Relaxed point defects in MgIn2N2 (R-3m)

Each is one defect in a periodic cell, named by the atoms that it adds and removes. Nearby atoms may have rearranged, and its site needn't be the most stable one. Unless it was free, the lattice is the bulk crystal's, which may come from another functional.

One interstitial H atom (HIn14Mg7N14), relaxed in r2SCAN with the lattice free:
36
Lattice="-8.3049 -2.8769 0 6.644 -5.7538 0 -19.9319 3.8359 7.7357" pbc="T T T"
H -0.018 -1.901 0.44
N -4.998 -4.791 1.278
N -1.691 -4.774 1.278
N 1.665 -4.778 1.281
N -9.974 -1.893 1.278
N -6.673 -1.883 1.281
N -3.35 -1.92 1.281
N -8.323 -4.778 1.468
In -8.319 -6.779 2.446
In -10.057 -3.781 2.446
In -6.592 -3.775 2.446
In -3.343 -3.829 2.448
In -11.635 -0.94 2.448
In -8.329 -0.935 2.448
In -5.001 -0.942 2.447
In -16.626 -3.807 5.262
In -13.306 -3.819 5.31
In -9.995 -3.812 5.256
In -14.968 -0.957 5.256
In -11.634 -0.95 5.262
In -18.3 -0.948 5.262
In -13.293 1.941 5.256
N -18.289 -2.86 6.409
N -23.287 0.005 6.385
N -16.61 0.009 6.385
N -13.308 0.035 6.385
N -14.96 -2.867 6.457
N -11.653 -2.863 6.457
N -19.947 0.025 6.457
Mg -21.611 -4.549 7.684
Mg -23.272 -1.901 7.709
Mg -19.923 -1.87 7.709
Mg -16.614 -1.94 7.709
Mg -21.809 0.861 7.684
Mg -18.09 0.861 7.684
Mg -24.973 0.983 7.709
